Relaxed structures from a DFT study of the aqueous cleavage of the Si-O bond of Si(OSiH3)2(CH3)-OSiH3 (a cluster model of a low-k organosilicate) by HF with HCl; 3 further explicit waters, its parts already together

They can include metastable forms and fragments. Learned potentials proposed many of the starting structures.

The reactants' complex (1 C, 1 Cl, 1 F, 20 H, 6 O and 4 Si atoms, singlet), relaxed in B3LYP-D4 in a continuum of water:
33
pbc="F F F"
C 2.324 0.902 0.463
Si 0.852 0.717 -0.607
O 0.345 -0.85 -0.611
Si -0.65 -1.746 -1.605
O -0.417 1.618 -0.036
Si -1.315 2.868 -0.696
O 1.067 1.203 -2.142
Si 1.881 1.239 -3.574
F -1.031 -3.557 2.09
Cl 0.84 -0.181 3.994
O 0.977 -2.298 1.75
O -1.412 0.585 2.245
O -2.658 -1.475 1.545
H 2.669 1.948 0.456
H 2.081 0.621 1.5
H 3.144 0.258 0.107
H -0.007 -1.883 -2.933
H -1.954 -1.06 -1.75
H -0.817 -3.069 -0.971
H -0.417 3.996 -1.03
H -2.012 2.391 -1.911
H -2.29 3.263 0.342
H 2.784 0.067 -3.666
H 0.888 1.2 -4.671
H 2.67 2.49 -3.649
H -0.631 0.331 2.855
H -2.145 -2.289 1.762
H 0.844 -1.788 0.922
H 1.006 -1.618 2.475
H -1.93 -0.29 1.968
H -1.036 0.996 1.417
H -0.144 -3.028 1.946
H -3.504 -1.56 2.013

The products' complex (1 C, 1 Cl, 1 F, 20 H, 6 O and 4 Si atoms, singlet), relaxed in B3LYP-D4 in a continuum of water:
33
pbc="F F F"
C -0.502 1.183 1.934
Si 0.041 1.915 0.349
O 1.506 1.338 -0.107
Si 2.553 1.381 -1.404
O -0.997 1.767 -0.874
Si -2.418 1.793 -1.701
O -0.328 -1.498 -0.916
Si -0.08 -1.482 -2.557
F 0.256 3.512 0.56
Cl -3.027 -1.302 0.366
O 2.535 -0.508 1.826
O -1.207 -2.495 2.576
O 0.913 -2.381 1.15
H -1.47 1.614 2.236
H 0.236 1.386 2.726
H -0.625 0.097 1.832
H 2.824 -0.013 -1.816
H 3.806 2.032 -0.961
H 1.939 2.143 -2.514
H -2.366 2.921 -2.663
H -2.572 0.526 -2.446
H -3.552 1.993 -0.772
H -1.259 -2.053 -3.253
H 1.123 -2.306 -2.809
H 0.156 -0.104 -3.046
H -1.195 -1.891 3.336
H -1.252 -1.374 -0.541
H 2.231 0.229 1.258
H 2.414 -0.196 2.736
H -1.863 -2.103 1.943
H 0.509 -2.048 0.276
H 0.113 -2.428 1.8
H 1.557 -1.65 1.475

An intermediate (1 C, 1 Cl, 1 F, 20 H, 6 O and 4 Si atoms, singlet), relaxed in B3LYP-D4 in a continuum of water:
33
pbc="F F F"
C -0.601 -0.353 -2.901
Si 0.301 0.28 -1.412
O -0.734 -1.099 -0.319
Si -0.097 -2.531 0.281
O 1.595 -0.517 -0.771
Si 3.23 -0.334 -0.674
O -0.458 1.393 -0.409
Si -0.791 3.007 -0.678
F 1.231 1.469 -2.192
Cl -2.661 -0.73 3.165
O -3.234 -0.631 0.121
O -0.432 0.913 2.184
O 1.894 0.058 2.75
H -0.367 -1.418 -3.058
H -0.336 0.204 -3.811
H -1.689 -0.281 -2.745
H -1.261 -3.33 0.731
H 0.802 -2.281 1.425
H 0.616 -3.246 -0.797
H 3.846 -0.455 -2.017
H 3.579 0.983 -0.09
H 3.736 -1.417 0.2
H -1.827 3.379 0.31
H 0.418 3.835 -0.47
H -1.306 3.187 -2.054
H 1.975 -0.906 2.661
H -1.728 -0.912 -0.197
H -3.207 -0.613 1.111
H -3.467 0.273 -0.143
H -1.181 0.3 2.519
H 0.494 0.523 2.429
H 2.147 0.251 3.668
H -0.489 0.999 1.183

An intermediate (1 C, 1 Cl, 1 F, 20 H, 6 O and 4 Si atoms, singlet), relaxed in B3LYP-D4 in a continuum of water:
33
pbc="F F F"
C -2.639 1.062 0.841
Si -0.813 0.766 0.956
O 0.21 1.554 -0.118
Si 0.661 3.162 -0.155
O -0.193 -0.55 1.733
Si 0.572 -0.905 3.149
O -1.032 -0.582 -0.556
Si -1.017 -2.25 -0.366
F -0.481 1.852 2.22
Cl 1.111 -1.188 -3.853
O -1.412 0.349 -2.926
O 2.014 0.101 -1.371
O 2.935 -1.504 0.373
H -2.975 1.838 1.543
H -2.911 1.367 -0.181
H -3.185 0.13 1.057
H -0.526 4.018 0.068
H 1.215 3.396 -1.506
H 1.697 3.442 0.864
H -0.328 -0.652 4.301
H 1.804 -0.096 3.302
H 0.922 -2.343 3.104
H 0.348 -2.753 -0.111
H -1.928 -2.631 0.733
H -1.518 -2.803 -1.645
H 2.43 -2.333 0.414
H 1.249 0.594 -0.943
H -1.243 -0.202 -1.478
H -2.216 0.014 -3.353
H 1.683 -0.379 -2.214
H 2.379 -0.585 -0.689
H 3.85 -1.773 0.188
H -0.664 -0.114 -3.381
